Relaxed surfaces of Sr18Au32Ag (Pmm2)

Miller indices refer to the conventional cell with roughly a = 4.7 Å, b = 33.5 Å, c = 8.2 Å. A slab's termination, or an adsorbate's site, needn't be the most stable one. Unless it was free, the lattice is the bulk crystal's, which may come from another functional.

A (031) slab (2 Ag, 64 Au and 36 Sr atoms), relaxed in r2SCAN+rVV10 with the first 34 atoms held:
102
Lattice="4.7393 0 0 0 41.6082 0 0 0 28.0085" pbc="T T F"
Au 0 23.057 12.117
Sr 2.37 34.151 12.087
Au 0 4.568 12.181
Au 0 9.187 12.152
Au 0 18.42 12.209
Au 0 36.362 12.532
Sr 2.37 6.731 12.617
Sr 2.37 20.691 12.551
Au 0 31.784 12.569
Au 2.37 28.488 13.22
Sr 0 39.569 13.196
Au 2.37 23.897 13.267
Au 2.37 9.867 13.372
Au 2.37 0.174 13.64
Sr 0 12.035 13.676
Sr 0 26.125 13.697
Au 2.37 37.202 13.68
Sr 2.37 3.379 14.311
Au 0 33.909 14.329
Sr 2.37 17.439 14.369
Au 0 29.331 14.367
Au 0 5.604 14.742
Au 0 1.013 14.791
Au 0 19.506 14.751
Sr 2.37 31.543 14.813
Sr 0 22.779 15.384
Au 2.37 39.327 15.44
Sr 0 8.802 15.463
Au 2.37 34.75 15.476
Au 2.37 11.13 15.809
Au 2.37 20.464 15.768
Au 2.37 24.942 15.824
Au 2.37 6.447 15.889
Sr 0 36.96 15.922
Au 0 24.509 7.812
Sr 2.37 40.294 7.849
Au 0 28.926 7.928
Au 0 14.895 8.059
Au 0 0.732 8.234
Sr 2.37 26.779 8.163
Au 0 37.767 8.251
Sr 2.37 12.957 8.51
Sr 0 18.213 8.693
Sr 0 4.07 8.815
Au 2.37 16.032 8.856
Au 2.37 29.901 8.915
Au 2.37 34.345 8.995
Au 2.37 1.759 9.125
Sr 0 32.187 9.244
Au 2.37 6.097 9.326
Au 2.37 20.067 9.389
Sr 2.37 23.301 9.792
Au 0 35.41 9.901
Sr 2.37 9.253 9.994
Au 0 39.916 9.978
Au 0 21.014 10.329
Au 0 25.572 10.35
Au 0 7.026 10.393
Ag 0 11.638 10.436
Sr 2.37 37.522 10.445
Sr 0 28.766 11.026
Au 2.37 3.683 11.059
Sr 0 15.333 11.139
Au 2.37 17.598 11.084
Au 2.37 40.692 11.13
Au 2.37 26.418 11.401
Au 2.37 30.987 11.424
Sr 0 1.323 11.472
Sr 2.37 28.18 16.536
Au 0 3.08 16.612
Ag 0 16.977 16.585
Au 0 40.119 16.589
Au 0 30.417 16.88
Sr 2.37 0.734 16.983
Au 0 11.91 16.971
Sr 2.37 14.274 16.955
Au 0 25.796 16.959
Sr 0 33.589 17.564
Au 2.37 3.933 17.653
Au 2.37 8.474 17.693
Au 2.37 22.394 17.711
Sr 0 20.157 17.957
Au 2.37 31.194 18.031
Au 2.37 35.7 18.107
Sr 0 6.197 18.222
Au 0 9.42 18.627
Au 0 23.382 18.655
Sr 2.37 38.922 18.767
Au 0 27.743 18.874
Au 0 36.765 19.014
Au 0 41.206 19.098
Au 0 13.445 19.235
Sr 2.37 25.423 19.185
Sr 2.37 11.276 19.32
Sr 0 2.718 19.848
Sr 0 16.485 19.825
Au 2.37 28.761 19.776
Au 2.37 33.343 19.758
Au 2.37 0.572 20.083
Au 2.37 14.567 20.064
Au 2.37 4.98 20.198
Sr 0 30.811 20.158

A (031) slab (3 Ag, 96 Au and 54 Sr atoms), relaxed in r2SCAN+rVV10 with the first 35 atoms held:
153
Lattice="4.7393 0 0 0 41.6082 0 0 0 34.6197" pbc="T T F"
Sr 0 22.779 15.384
Au 2.37 39.327 15.44
Sr 0 8.802 15.463
Au 2.37 34.75 15.476
Au 2.37 11.13 15.809
Au 2.37 20.464 15.768
Au 2.37 24.942 15.824
Au 2.37 6.447 15.889
Sr 0 36.96 15.922
Au 0 3.144 16.545
Sr 2.37 28.16 16.477
Au 0 40.167 16.586
Sr 2.37 14.288 16.677
Ag 0 16.784 16.779
Au 0 30.361 16.927
Sr 2.37 0.771 17.034
Au 0 11.932 16.96
Au 0 25.77 16.968
Sr 0 33.574 17.586
Au 2.37 3.983 17.692
Au 2.37 8.569 17.658
Au 2.37 22.407 17.708
Sr 0 20.1 17.927
Au 2.37 35.786 18.033
Sr 0 6.184 18.143
Au 2.37 31.201 18.074
Au 0 27.899 18.728
Sr 2.37 38.993 18.698
Au 0 9.409 18.792
Au 0 14.028 18.763
Au 0 23.262 18.82
Au 0 41.204 19.144
Sr 2.37 11.573 19.228
Sr 2.37 25.532 19.162
Au 0 36.625 19.18
Au 0 24.526 7.764
Sr 2.37 40.288 7.84
Au 0 28.949 7.915
Au 0 14.925 8.077
Sr 2.37 26.8 8.129
Au 0 0.713 8.232
Au 0 37.765 8.245
Sr 2.37 12.979 8.505
Sr 0 18.249 8.72
Sr 0 4.053 8.836
Au 2.37 16.06 8.86
Au 2.37 29.909 8.906
Au 2.37 34.348 8.986
Au 2.37 1.751 9.11
Sr 0 32.198 9.209
Au 2.37 6.069 9.38
Au 2.37 20.105 9.399
Sr 2.37 23.335 9.77
Sr 2.37 9.238 9.947
Au 0 35.405 9.888
Au 0 39.905 9.982
Au 0 25.615 10.295
Au 0 7.021 10.418
Ag 0 11.672 10.425
Au 0 21.064 10.354
Sr 2.37 37.514 10.439
Sr 0 28.793 11.025
Au 2.37 3.653 11.071
Au 2.37 17.624 11.085
Au 2.37 40.668 11.141
Sr 0 15.347 11.16
Au 2.37 26.451 11.375
Au 2.37 31.008 11.408
Sr 0 1.29 11.463
Au 0 9.273 12.052
Au 0 23.173 12.09
Sr 2.37 34.17 12.097
Au 0 4.484 12.221
Au 0 18.443 12.21
Au 0 31.837 12.509
Au 0 36.358 12.511
Sr 2.37 6.693 12.638
Sr 2.37 20.728 12.558
Au 2.37 28.485 13.234
Sr 0 39.567 13.218
Au 2.37 23.909 13.263
Au 2.37 9.839 13.361
Au 2.37 0.169 13.642
Sr 0 26.131 13.649
Sr 0 12.069 13.696
Au 2.37 37.196 13.671
Sr 2.37 3.356 14.309
Sr 2.37 17.436 14.338
Au 0 33.899 14.342
Au 0 29.345 14.367
Au 0 5.585 14.75
Au 0 1.011 14.785
Au 0 19.49 14.763
Sr 2.37 31.541 14.795
Sr 0 2.804 19.825
Au 2.37 33.329 19.837
Au 2.37 28.75 19.875
Au 2.37 14.718 19.994
Au 2.37 5.005 20.249
Au 2.37 0.444 20.278
Sr 0 16.891 20.326
Sr 0 30.978 20.314
Sr 2.37 22.227 20.941
Sr 2.37 8.219 20.972
Au 0 34.166 20.979
Au 0 38.753 20.951
Au 0 5.859 21.387
Au 0 10.442 21.356
Au 0 24.272 21.418
Sr 2.37 36.38 21.4
Sr 0 27.634 21.999
Au 2.37 2.509 22.109
Sr 0 13.624 22.079
Au 2.37 39.592 22.111
Au 2.37 15.995 22.426
Au 2.37 25.291 22.375
Au 2.37 29.859 22.4
Sr 0 0.173 22.522
Au 2.37 11.18 22.527
Au 0 3.338 23.209
Au 0 7.895 23.244
Ag 0 21.825 23.189
Sr 2.37 33.041 23.162
Au 0 35.279 23.477
Sr 2.37 5.552 23.593
Au 0 16.751 23.588
Sr 2.37 19.122 23.55
Au 0 30.65 23.568
Sr 0 38.435 24.182
Au 2.37 8.729 24.325
Au 2.37 13.263 24.289
Au 2.37 27.232 24.312
Sr 0 25.005 24.582
Au 2.37 36.04 24.635
Au 2.37 40.544 24.733
Sr 0 11.005 24.852
Au 0 14.23 25.23
Au 0 28.235 25.243
Sr 2.37 2.146 25.408
Au 0 32.569 25.515
Au 0 41.604 25.633
Au 0 4.436 25.71
Sr 2.37 30.26 25.79
Sr 2.37 16.087 25.904
Au 0 18.262 25.859
Sr 0 21.317 26.418
Au 2.37 33.613 26.381
Au 2.37 38.179 26.373
Sr 0 7.544 26.492
Au 2.37 5.393 26.705
Au 2.37 19.386 26.659
Sr 0 35.65 26.772
Au 2.37 9.814 26.858

A (131) slab (3 Ag, 96 Au and 54 Sr atoms), relaxed in r2SCAN+rVV10 with the first 74 atoms held:
153
Lattice="9.4662 0 0 -2.3479 35.7546 0 0 0 29.7906" pbc="T T F"
Sr 2.1 4.293 12.171
Sr -0.227 16.142 12.166
Sr 2.146 28.186 12.212
Sr 5.006 16.053 12.442
Sr 7.401 4.18 12.48
Sr 7.379 28.076 12.48
Au -0.005 9.631 12.831
Au 0.008 33.498 12.843
Au 0.04 1.7 12.867
Au 7.146 13.596 12.859
Au 0.043 25.696 12.92
Ag 7.147 21.875 12.979
Au 4.773 2.334 13.1
Au 4.728 10.269 13.066
Au 2.408 14.231 13.089
Au 4.792 26.118 13.085
Au 4.74 34.136 13.077
Sr 6.832 7.782 13.45
Sr 4.613 19.603 13.501
Sr 6.848 31.661 13.467
Sr 0.178 19.502 13.648
Sr 2.67 7.668 13.76
Sr 2.679 31.55 13.774
Au 7.089 1.24 14.125
Au 4.773 5.188 14.146
Au 4.727 13.133 14.115
Au 7.123 25.067 14.135
Au 2.419 17.156 14.168
Au 4.781 29.048 14.152
Au 0 13.761 14.349
Au 7.137 17.585 14.316
Au 2.392 25.623 14.34
Au 2.356 1.873 14.357
Au 0.04 5.822 14.378
Au 0.053 29.681 14.387
Sr 2.102 11.267 14.73
Sr 2.111 35.148 14.744
Sr 4.613 23.27 14.846
Sr 7.4 11.154 15.036
Sr 0.178 23.253 15.023
Sr -2.051 35.034 15.054
Au 2.356 4.728 15.404
Au 0.041 8.677 15.426
Au 0.019 16.722 15.446
Au 2.373 28.593 15.417
Au 0.051 32.547 15.437
Au 7.089 5.361 15.636
Au 4.751 17.28 15.65
Au 7.1 29.222 15.644
Au 4.772 9.318 15.66
Au 4.787 33.187 15.673
Sr 9.193 2.881 16.023
Sr 6.866 14.73 16.018
Sr -0.227 26.774 16.064
Sr 5.029 2.768 16.332
Sr 2.633 14.641 16.294
Sr 5.006 26.664 16.332
Au 7.133 0.288 16.719
Au 7.088 8.219 16.683
Au 4.773 12.184 16.711
Au 7.101 32.086 16.695
Ag 4.774 20.462 16.831
Au 7.137 24.283 16.772
Au 2.356 8.857 16.918
Au 0.036 12.819 16.941
Au 2.419 24.706 16.937
Au 2.367 32.724 16.928
Au 2.4 0.922 16.952
Sr 4.459 6.37 17.302
Sr 4.475 30.249 17.319
Sr 2.24 18.191 17.353
Sr 7.272 18.09 17.5
Sr 0.297 6.256 17.612
Sr 0.306 30.138 17.626
Au 7.079 7.582 7.77
Au 2.388 8.079 7.976
Sr 4.553 5.542 8.453
Sr 0.183 5.527 8.614
Au 2.429 10.815 8.969
Au 2.372 3.37 9.099
Au 7.14 11.696 9.283
Au 7.109 3.78 9.36
Sr -0.264 9.157 9.624
Sr 4.997 9.056 9.9
Au 7.145 14.436 10.247
Au -0.012 2.693 10.282
Au 7.126 6.591 10.335
Au 0.074 26.453 10.301
Au 4.717 3.044 10.474
Au 2.393 7.077 10.526
Au 2.452 15.3 10.549
Au 4.755 26.965 10.498
Sr 6.932 0.714 10.909
Sr 4.438 12.681 10.858
Sr 0.302 12.577 11.142
Sr 6.985 24.556 11.107
Sr 2.567 0.63 11.181
Sr 2.569 24.579 11.323
Au 4.838 29.769 11.489
Au 4.731 6.178 11.606
Au 2.397 10.159 11.645
Au 2.379 18.044 11.571
Au 2.4 34.215 11.678
Au -0.01 6.745 11.784
Au 7.134 10.648 11.826
Au 0.104 30.73 11.842
Au 7.187 19.069 11.936
Au 7.158 34.673 11.921
Au 2.295 3.671 17.943
Au 2.363 11.799 17.949
Au 2.364 35.492 17.874
Au 0.05 15.729 18.011
Au 4.756 23.657 18.01
Au 2.422 27.741 18.011
Au 0.008 0.198 18.116
Au 7.108 12.277 18.146
Au 4.749 16.154 18.142
Au 0.051 23.894 18.11
Au 7.092 4.485 18.245
Au 7.115 28.305 18.204
Sr -0.273 9.844 18.638
Sr -0.167 33.784 18.623
Sr 5.065 9.754 18.916
Sr 4.939 33.714 18.894
Sr 2.39 21.845 19.025
Sr 7.163 21.855 19.068
Au 7.087 7.212 19.24
Au 7.12 15.507 19.304
Au 7.145 31.349 19.317
Au 0.031 27.545 19.35
Au 2.343 8.028 19.532
Au 2.375 15.932 19.491
Au 4.733 27.848 19.524
Au 2.4 31.731 19.522
Sr 7.071 25.491 19.745
Sr 4.498 13.357 19.898
Sr 2.465 25.393 20.039
Sr 0.286 13.274 20.144
Ag 2.4 18.791 20.395
Au 2.37 10.764 20.5
Au 4.751 30.67 20.466
Au 0.014 31.01 20.701
Au 7.061 11.661 20.825
Au 4.854 23.514 20.814
Au -0.048 23.603 20.856
Sr -0.139 16.894 21.116
Sr 4.921 16.882 21.232
Sr 2.256 28.936 21.254
Sr 7.239 28.874 21.405
Au 7.092 14.395 21.794
Au -0.038 26.348 21.836
Au 4.886 26.318 21.838
Au 2.421 14.886 22.019

A (031) slab (2 Ag, 64 Au and 36 Sr atoms), relaxed in r2SCAN+rVV10 with the first 68 atoms held:
102
Lattice="4.7393 0 0 0 41.6082 0 0 0 32.3947" pbc="T T F"
Sr 2.37 23.318 12.06
Au 0 39.911 12.128
Au 0 35.326 12.169
Sr 2.37 9.447 12.26
Ag 0 11.942 12.362
Au 0 7.091 12.543
Au 0 25.519 12.51
Au 0 20.928 12.551
Sr 2.37 37.538 12.617
Au 2.37 3.728 13.241
Sr 0 28.733 13.169
Au 2.37 17.566 13.291
Au 2.37 40.75 13.275
Sr 0 15.258 13.51
Au 2.37 30.945 13.616
Sr 0 1.343 13.726
Au 2.37 26.359 13.657
Au 0 9.187 14.346
Au 0 23.057 14.311
Sr 2.37 34.151 14.281
Au 0 4.568 14.375
Au 0 18.42 14.403
Sr 2.37 20.691 14.745
Au 0 36.362 14.727
Sr 2.37 6.731 14.811
Au 0 31.784 14.763
Au 2.37 28.488 15.414
Sr 0 39.569 15.391
Au 2.37 23.897 15.462
Au 2.37 9.867 15.566
Au 2.37 0.174 15.835
Sr 0 12.035 15.87
Sr 0 26.125 15.891
Au 2.37 37.202 15.874
Sr 2.37 3.379 16.505
Au 0 33.909 16.523
Sr 2.37 17.439 16.563
Au 0 29.331 16.561
Au 0 5.604 16.936
Au 0 19.506 16.945
Au 0 1.013 16.985
Sr 2.37 31.543 17.007
Sr 0 22.779 17.578
Au 2.37 39.327 17.634
Sr 0 8.802 17.657
Au 2.37 34.75 17.67
Au 2.37 11.13 18.004
Au 2.37 20.464 17.962
Au 2.37 24.942 18.018
Au 2.37 6.447 18.083
Sr 0 36.96 18.116
Au 0 3.144 18.739
Sr 2.37 28.16 18.672
Au 0 40.167 18.781
Sr 2.37 14.288 18.871
Ag 0 16.784 18.973
Au 0 30.361 19.122
Sr 2.37 0.771 19.228
Au 0 11.932 19.154
Au 0 25.77 19.162
Sr 0 33.574 19.781
Au 2.37 3.983 19.886
Au 2.37 8.569 19.852
Au 2.37 22.407 19.902
Sr 0 20.1 20.121
Au 2.37 35.786 20.228
Sr 0 6.184 20.338
Au 2.37 31.201 20.268
Au 0 13.597 7.871
Au 0 18.057 7.896
Sr 2.37 15.933 8.012
Au 2.37 19.014 8.888
Au 2.37 23.466 8.987
Sr 0 21.291 9.156
Au 0 24.429 9.985
Sr 2.37 12.765 10.089
Au 0 28.871 10.097
Au 0 14.815 10.317
Sr 2.37 26.685 10.312
Sr 0 17.999 11.028
Au 2.37 29.845 11.093
Au 2.37 34.309 11.213
Au 2.37 15.75 11.276
Au 2.37 20.181 11.362
Sr 0 32.117 11.422
Au 0 9.341 21.026
Sr 2.37 38.994 20.975
Au 0 13.873 21.062
Au 0 36.802 21.184
Au 0 41.27 21.302
Sr 2.37 11.526 21.364
Sr 0 2.821 22.087
Au 2.37 14.589 22.209
Au 2.37 0.632 22.3
Au 2.37 5.077 22.412
Sr 0 16.742 22.373
Sr 2.37 8.218 23.238
Au 0 6.044 23.412
Au 0 10.483 23.512
Sr 0 13.577 24.393
Au 2.37 11.452 24.482
Au 2.37 15.959 24.558

A (132) slab (4 Ag, 128 Au and 72 Sr atoms), relaxed in r2SCAN+rVV10 with the first 86 atoms held:
204
Lattice="12.5297 0 0 -1.7738 34.8335 0 0 0 28.3385" pbc="T T F"
Sr 2.483 2.135 11.689
Au 5.365 3.678 11.816
Au -1.744 34.643 11.861
Au 3.612 12.049 12.031
Au 8.967 15.939 12.016
Au 7.206 23.629 12.033
Au 0.005 27.575 12.002
Sr 6.471 13.568 12.123
Sr 10.056 25.287 12.153
Sr 5.18 32.975 12.19
Au 8.064 34.517 12.318
Au 2.728 30.642 12.36
Au 8.087 8.042 12.533
Au 0.897 11.913 12.494
Au 4.496 23.467 12.495
Sr 1.927 21.375 12.592
Sr 10.968 9.574 12.656
Sr 9.655 28.982 12.695
Sr 6.174 17.223 12.78
Au 0.006 30.515 12.818
Au 3.62 15.052 12.873
Ag 8.985 19.205 12.943
Au 7.197 26.636 12.856
Au 0.03 4.041 13.033
Au 5.365 7.916 12.99
Sr 2.913 5.583 13.161
Sr 10.565 13.26 13.193
Sr 1.621 25.001 13.229
Au 8.088 10.984 13.349
Au 4.482 26.515 13.322
Au 0.911 14.953 13.353
Au -0.863 22.782 13.392
Au 4.502 0.047 13.535
Au 9.838 3.914 13.49
Sr 7.384 1.589 13.661
Sr 2.484 9.293 13.674
Au 0.031 6.971 13.846
Au 5.364 10.856 13.803
Sr 6.174 20.987 13.822
Au 8.967 22.482 13.829
Au 7.202 30.885 14.037
Au 0.006 34.753 13.991
Sr 6.954 5.302 14.174
Sr 10.084 32.428 14.165
Au 4.502 2.976 14.346
Au 9.837 6.848 14.302
Au 8.081 15.079 14.474
Sr 10.872 16.697 14.513
Au -0.857 26.872 14.533
Au 4.477 30.756 14.492
Sr 11.427 1.308 14.676
Sr 2.024 28.438 14.664
Au 1.78 2.85 14.803
Au 7.2 33.816 14.848
Au 0.027 11.222 15.018
Au 5.382 15.111 15.003
Au 3.62 22.802 15.02
Au 8.949 26.748 14.989
Sr 2.886 12.741 15.111
Sr 6.471 24.459 15.14
Sr 1.595 32.147 15.177
Au -0.857 29.815 15.347
Au 4.478 33.69 15.305
Au 4.502 7.215 15.52
Au 9.841 11.086 15.481
Au 0.911 22.64 15.482
Sr 7.383 8.747 15.643
Sr 10.872 20.547 15.579
Sr 6.07 28.155 15.682
Sr 2.589 16.396 15.767
Au 3.612 25.809 15.843
Au 8.95 29.687 15.805
Au 0.035 14.224 15.86
Ag 5.4 18.377 15.93
Au 8.974 3.213 16.02
Au 1.78 7.089 15.977
Sr 11.858 4.755 16.148
Sr 6.98 12.433 16.18
Sr 10.565 24.173 16.216
Au 4.503 10.157 16.336
Au 9.855 14.125 16.34
Au 0.897 25.688 16.309
Au 8.081 21.954 16.379
Au 6.252 3.086 16.477
Au -0.857 34.053 16.522
Sr 3.799 0.761 16.648
Sr 9.677 10.683 7.917
Au -0.198 12.645 7.899
Au 3.64 24.02 7.899
Au 7.047 8.792 8.082
Sr 0.885 22.224 8.246
Au 4.318 8.553 8.305
Sr 1.627 6.729 8.396
Au 11.536 4.821 8.572
Au 8.819 4.576 8.825
Sr 6.128 2.747 8.879
Au 7.22 12.81 8.98
Au 10.882 24.456 9.001
Au 3.477 0.856 9.08
Au 3.495 28.445 9.055
Au 0.76 0.571 9.319
Sr 1.209 26.019 9.257
Sr 9.951 14.257 9.364
Sr 8.794 33.589 9.376
Au 11.76 8.829 9.457
Au 4.51 12.832 9.527
Au 8.132 24.307 9.524
Au 6.172 31.67 9.573
Sr 2.041 10.393 9.677
Sr 5.585 22.129 9.737
Au 10.876 27.308 9.768
Sr 0.617 29.742 9.847
Au 3.478 31.251 9.78
Au 7.196 15.808 9.893
Au 3.692 4.843 9.96
Au 9.015 8.651 10.045
Sr 10.011 18.086 10.112
Sr 6.496 6.425 10.162
Sr 1.625 14.057 10.243
Au 0.005 20.08 10.245
Sr 5.241 25.821 10.181
Au 4.445 15.743 10.328
Au 8.152 27.259 10.331
Au 11.669 11.725 10.402
Au 2.765 23.533 10.439
Au 8.168 0.849 10.455
Au 0.966 4.665 10.543
Sr 10.961 2.436 10.634
Sr 6.028 10.169 10.637
Au 8.934 11.652 10.85
Au 3.63 7.768 10.859
Sr 9.837 21.873 10.854
Au 0.047 23.438 10.909
Au 5.444 0.698 11.049
Au 10.854 31.771 11.013
Sr 1.181 33.296 11.139
Sr 10.566 6.138 11.18
Au 0.907 7.698 11.348
Au 8.098 3.797 11.368
Au -0.78 15.876 11.359
Sr 1.89 17.554 11.509
Au 8.122 31.518 11.542
Au 2.723 27.621 11.578
Sr 5.632 29.276 11.605
Ag -0.782 19.345 12.732
Sr 11.415 8.463 16.734
Au 8.916 6.212 16.797
Au 1.789 10.131 16.773
Au 5.377 21.758 16.801
Ag 0.071 18.187 16.934
Sr 2.63 20.194 16.865
Au 3.598 30.026 16.987
Au 8.941 33.929 16.969
Sr 3.326 4.438 17.198
Sr 6.47 31.587 17.157
Au 0.838 2.197 17.289
Au 6.185 5.958 17.324
Au 4.527 14.275 17.442
Sr 7.316 15.817 17.48
Au 8.099 26.047 17.488
Au 0.876 29.958 17.479
Sr 7.852 0.457 17.703
Sr 10.995 27.549 17.71
Au 3.54 33.061 17.793
Au 10.645 2.047 17.881
Au 1.815 14.201 17.872
Au 5.371 25.973 17.929
Au 8.909 10.485 18.009
Au 0.029 21.948 18.008
Sr 2.876 23.631 18.145
Sr 11.846 11.924 18.166
Sr 10.544 31.301 18.176
Sr 7.262 19.713 18.298
Au 8.02 29.069 18.289
Au 0.815 32.89 18.38
Sr 3.901 7.998 18.494
Au 9.81 21.978 18.518
Au 1.025 6.505 18.558
Au 6.183 10.401 18.569
Sr 11.522 15.646 18.614
Sr 2.467 27.322 18.66
Au 10.865 6.063 18.764
Au 8.991 13.394 18.835
Au -0.052 24.867 18.788
Au 5.279 28.89 18.867
Au 5.524 2.319 19.019
Sr 8.244 4.139 18.962
Sr 3.349 11.746 19.124
Sr 6.943 23.427 19.069
Au 2.806 2.044 19.256
Au 1.059 9.305 19.304
Au 6.251 13.271 19.293
Au 4.582 21.142 19.389
Au 9.755 24.858 19.368
Sr 0.153 0.149 19.46
Au 8.218 33.149 19.511
Au 5.499 32.904 19.764
Sr 3.59 15.763 19.899
Sr 2.874 30.993 19.937
Au 0.182 29.163 20.028
Au 9.981 28.943 20.258
Au 0.975 13.823 20.441
Au 4.601 25.181 20.45
Sr 7.354 27.037 20.416

A (101) slab (3 Ag, 96 Au and 54 Sr atoms), relaxed in r2SCAN+rVV10 with the first 51 atoms held:
153
Lattice="9.4662 0 0 0 33.5695 0 0 0 26.3732" pbc="T T F"
Au 4.703 1.52 11.803
Au 9.437 2.195 11.804
Au 9.436 5.239 11.803
Au 4.704 5.918 11.803
Au 4.702 8.969 11.803
Au 9.442 9.638 11.806
Au 9.461 12.796 11.817
Au 4.726 13.39 11.816
Ag 4.749 16.785 11.83
Au 4.726 20.18 11.816
Au 9.461 20.773 11.817
Au 9.442 23.931 11.806
Au 4.702 24.601 11.803
Au 4.704 27.651 11.803
Au 9.436 28.331 11.803
Au 9.437 31.375 11.804
Au 4.703 32.049 11.803
Sr 2.075 0 13.021
Sr 6.807 3.715 13.02
Sr 2.077 7.428 13.022
Sr 6.841 11.123 13.04
Sr 6.841 22.447 13.04
Sr 2.077 26.141 13.022
Sr 6.807 29.854 13.02
Sr 2.215 14.832 13.102
Sr 2.215 18.738 13.102
Sr 7.376 0 13.349
Sr 7.375 7.427 13.348
Sr 2.608 11.134 13.329
Sr 7.247 14.787 13.274
Sr 7.247 18.782 13.274
Sr 2.608 22.435 13.329
Sr 7.375 26.142 13.348
Sr 2.645 3.715 13.35
Sr 2.645 29.854 13.35
Au 4.748 1.52 14.567
Au 0.015 2.195 14.567
Au 0.016 5.236 14.567
Au 4.747 5.918 14.566
Au 4.748 8.971 14.567
Au 0.011 9.646 14.564
Au 0.022 12.764 14.571
Au 4.739 13.218 14.562
Au 4.739 20.352 14.562
Au 0.022 20.806 14.571
Au 0.011 23.924 14.564
Au 4.748 24.599 14.567
Au 4.747 27.651 14.566
Au 0.016 28.334 14.567
Au 0.015 31.374 14.567
Au 4.748 32.05 14.567
Au 2.404 9.769 7.747
Au 7.081 13.157 7.731
Au 7.081 20.412 7.731
Au 2.404 23.8 7.747
Au 7.09 1.437 7.761
Au 2.359 2.277 7.76
Au 2.356 5.154 7.759
Au 7.103 6.012 7.757
Au 7.092 8.905 7.761
Au 2.37 12.671 7.777
Au 2.37 20.899 7.777
Au 7.092 24.665 7.761
Au 7.103 27.557 7.757
Au 2.356 28.416 7.759
Au 2.359 31.293 7.76
Au 7.09 32.132 7.761
Sr 4.398 0 8.916
Sr 9.132 3.711 8.913
Sr 4.406 7.426 8.906
Sr 4.406 26.143 8.906
Sr 9.132 29.858 8.913
Sr 9.201 11.096 8.963
Sr 9.201 22.474 8.963
Sr 4.598 14.803 9.064
Sr 4.598 18.766 9.064
Sr 0.264 0 9.215
Sr 4.998 3.713 9.212
Sr 0.265 7.413 9.201
Sr 4.97 11.107 9.241
Sr 0.128 14.753 9.23
Sr 0.128 18.816 9.23
Sr 4.97 22.463 9.241
Sr 0.265 26.157 9.201
Sr 4.998 29.856 9.212
Ag 7.14 16.785 10.425
Au 7.109 1.588 10.512
Au 2.376 2.131 10.511
Au 2.378 5.297 10.512
Au 7.107 5.845 10.508
Au 7.115 9.001 10.517
Au 2.368 9.537 10.496
Au 2.39 12.837 10.513
Au 7.108 13.264 10.486
Au 7.108 20.305 10.486
Au 2.39 20.733 10.513
Au 2.368 24.033 10.496
Au 7.115 24.569 10.517
Au 7.107 27.724 10.508
Au 2.378 28.272 10.512
Au 2.376 31.438 10.511
Au 7.109 31.982 10.512
Au 2.343 1.585 15.858
Au 7.076 2.13 15.859
Au 7.073 5.294 15.858
Au 2.344 5.845 15.862
Au 2.336 9.004 15.854
Au 7.084 9.537 15.875
Au 7.091 12.842 15.875
Au 2.359 13.362 15.889
Au 2.359 20.207 15.889
Au 7.091 20.728 15.875
Au 7.084 24.032 15.875
Au 2.336 24.566 15.854
Au 2.344 27.725 15.862
Au 7.073 28.276 15.858
Au 7.076 31.44 15.859
Au 2.343 31.984 15.858
Ag 2.336 16.785 16.013
Sr 9.187 0 17.156
Sr 4.454 3.71 17.157
Sr 9.187 7.41 17.167
Sr 4.478 11.089 17.153
Sr 9.314 14.755 17.161
Sr 9.314 18.814 17.161
Sr 4.478 22.481 17.153
Sr 9.187 26.159 17.167
Sr 4.454 29.86 17.157
Sr 4.883 14.766 17.315
Sr 4.883 18.803 17.315
Sr 0.262 11.094 17.418
Sr 0.262 22.476 17.418
Sr 5.053 0 17.455
Sr 0.319 3.709 17.458
Sr 5.047 7.417 17.461
Sr 5.047 26.153 17.461
Sr 0.319 29.86 17.458
Au 2.363 1.437 18.61
Au 7.093 2.274 18.611
Au 7.097 5.15 18.612
Au 2.349 6.003 18.614
Au 2.362 8.891 18.612
Au 7.061 9.743 18.627
Au 7.077 12.64 18.609
Au 2.393 13.147 18.642
Au 2.393 20.422 18.642
Au 7.077 20.93 18.609
Au 7.061 23.827 18.627
Au 2.362 24.678 18.612
Au 2.349 27.566 18.614
Au 7.097 28.42 18.612
Au 7.093 31.296 18.611
Au 2.363 32.132 18.61
